Relaxed surfaces of FeNi2 (Immm)

Miller indices refer to the conventional cell with roughly a = 2.5 Å, b = 3.5 Å, c = 7.6 Å. A slab's termination, or an adsorbate's site, needn't be the most stable one. Unless it was free, the lattice is the bulk crystal's, which may come from another functional.

A (110) slab (5 Fe and 10 Ni atoms, net moment 20.4 μB), relaxed in RPBE:
15
Lattice="4.3553 0 0 -2.1776 3.8416 0 0 0 22.4" pbc="T T F"
Fe 0.041 0 7.048
Ni 2.191 1.278 7.122
Ni 0.014 2.563 7.122
Fe 2.877 0 9.123
Ni 0.679 1.274 9.126
Ni 2.856 2.568 9.126
Fe 1.383 0 11.2
Ni 3.56 1.283 11.2
Ni 1.383 2.558 11.2
Fe 4.243 0 13.277
Ni 2.086 1.274 13.274
Ni -0.091 2.568 13.274
Ni 0.574 1.278 15.279
Ni 2.751 2.563 15.279
Fe 2.724 0 15.352

A (110) slab with O added as an adsorbate (15 Fe, 30 Ni and 1 O atoms, net moment 61.3 μB), relaxed in RPBE with the first 27 atoms held:
46
Lattice="-6.5329 3.8416 0 -6.5329 -3.8416 0 0 0 22.4" pbc="T T F"
Fe -13.025 0 5.798
Fe -8.67 0 5.798
Fe -4.315 0 5.798
Ni -8.697 -2.563 5.872
Ni -10.874 -1.278 5.872
Ni -6.519 -1.278 5.872
Ni -10.874 1.278 5.872
Ni -6.519 1.278 5.872
Ni -8.697 2.563 5.872
Ni -5.854 -2.568 7.876
Ni -8.032 -1.274 7.876
Ni -3.676 -1.274 7.876
Fe -10.189 0 7.873
Fe -5.833 0 7.873
Fe -1.478 0 7.873
Ni -8.032 1.274 7.876
Ni -3.676 1.274 7.876
Ni -5.854 2.568 7.876
Ni -7.328 -2.558 9.95
Ni -9.506 -1.283 9.95
Ni -5.15 -1.283 9.95
Fe -11.683 0 9.95
Fe -7.328 0 9.95
Fe -2.973 0 9.95
Ni -9.506 1.283 9.95
Ni -5.15 1.283 9.95
Ni -7.328 2.558 9.95
Ni -4.449 -2.568 12.027
Ni -6.625 -1.28 12.031
Ni -2.291 -1.272 12.03
Fe -8.818 0.002 12.005
Fe -4.477 -0.008 12.031
Fe -0.11 0.009 12.026
Ni -6.63 1.276 12.011
Ni -2.275 1.271 12.006
Ni -4.458 2.567 12
Ni -8.172 -1.273 13.997
Ni -8.144 1.278 14.004
Ni -3.776 1.299 13.996
Ni -5.971 2.559 14.005
Ni -3.755 -1.276 14.136
Fe -10.327 -0.056 14.055
Fe -6.028 0.032 14.145
Fe -1.625 -0.006 14.064
Ni -5.984 -2.604 14.162
O -5.258 -1.229 15.243

A (110) slab with O added as an adsorbate (15 Fe, 30 Ni and 1 O atoms, net moment 61.4 μB), relaxed in RPBE with the first 27 atoms held:
46
Lattice="-6.5329 3.8416 0 -6.5329 -3.8416 0 0 0 22.4" pbc="T T F"
Fe -13.025 0 5.798
Fe -8.67 0 5.798
Fe -4.315 0 5.798
Ni -8.697 -2.563 5.872
Ni -10.874 -1.278 5.872
Ni -6.519 -1.278 5.872
Ni -10.874 1.278 5.872
Ni -6.519 1.278 5.872
Ni -8.697 2.563 5.872
Ni -5.854 -2.568 7.876
Ni -8.032 -1.274 7.876
Ni -3.676 -1.274 7.876
Fe -10.189 0 7.873
Fe -5.833 0 7.873
Fe -1.478 0 7.873
Ni -8.032 1.274 7.876
Ni -3.676 1.274 7.876
Ni -5.854 2.568 7.876
Ni -7.328 -2.558 9.95
Ni -9.506 -1.283 9.95
Ni -5.15 -1.283 9.95
Fe -11.683 0 9.95
Fe -7.328 0 9.95
Fe -2.973 0 9.95
Ni -9.506 1.283 9.95
Ni -5.15 1.283 9.95
Ni -7.328 2.558 9.95
Ni -4.463 -2.568 12.023
Ni -6.622 -1.282 12.028
Ni -2.276 -1.268 12.021
Fe -8.82 0 12.003
Fe -4.472 0 12.012
Fe -0.12 0 12.028
Ni -6.622 1.282 12.028
Ni -2.276 1.268 12.021
Ni -4.463 2.568 12.023
Ni -8.171 -1.259 14
Ni -3.806 -1.268 14.009
Ni -8.171 1.259 14
Ni -3.806 1.268 14.009
Ni -5.962 -2.543 14.127
Fe -10.295 0 14.063
Fe -6 0 14.071
Ni -5.962 2.543 14.127
Fe -1.699 0 14.156
O -0.21 0 15.245

A (110) slab with O added as an adsorbate (15 Fe, 30 Ni and 1 O atoms, net moment 61.5 μB), relaxed in RPBE with the first 27 atoms held:
46
Lattice="-6.5329 3.8416 0 -6.5329 -3.8416 0 0 0 22.4" pbc="T T F"
Fe -13.025 0 5.798
Fe -8.67 0 5.798
Fe -4.315 0 5.798
Ni -8.697 -2.563 5.872
Ni -10.874 -1.278 5.872
Ni -6.519 -1.278 5.872
Ni -10.874 1.278 5.872
Ni -6.519 1.278 5.872
Ni -8.697 2.563 5.872
Ni -5.854 -2.568 7.876
Ni -8.032 -1.274 7.876
Ni -3.676 -1.274 7.876
Fe -10.189 0 7.873
Fe -5.833 0 7.873
Fe -1.478 0 7.873
Ni -8.032 1.274 7.876
Ni -3.676 1.274 7.876
Ni -5.854 2.568 7.876
Ni -7.328 -2.558 9.95
Ni -9.506 -1.283 9.95
Ni -5.15 -1.283 9.95
Fe -11.683 0 9.95
Fe -7.328 0 9.95
Fe -2.973 0 9.95
Ni -9.506 1.283 9.95
Ni -5.15 1.283 9.95
Ni -7.328 2.558 9.95
Ni -4.448 -2.563 12.015
Ni -6.635 -1.273 11.996
Ni -2.271 -1.276 12.001
Fe -8.836 0.005 12.023
Fe -4.465 0.017 12.03
Fe -0.105 -0.013 12.03
Ni -6.623 1.286 12.036
Ni -2.289 1.266 12.031
Ni -4.446 2.574 12.016
Ni -5.964 -2.533 13.997
Ni -8.111 -1.267 13.996
Ni -3.776 -1.257 14.004
Ni -8.148 1.289 14.005
Fe -6.014 -0.053 14.064
Fe -1.627 -0.006 14.058
Ni -6.007 2.54 14.138
Fe -10.31 0.066 14.172
Ni -3.752 1.271 14.154
O -4.503 2.602 15.254
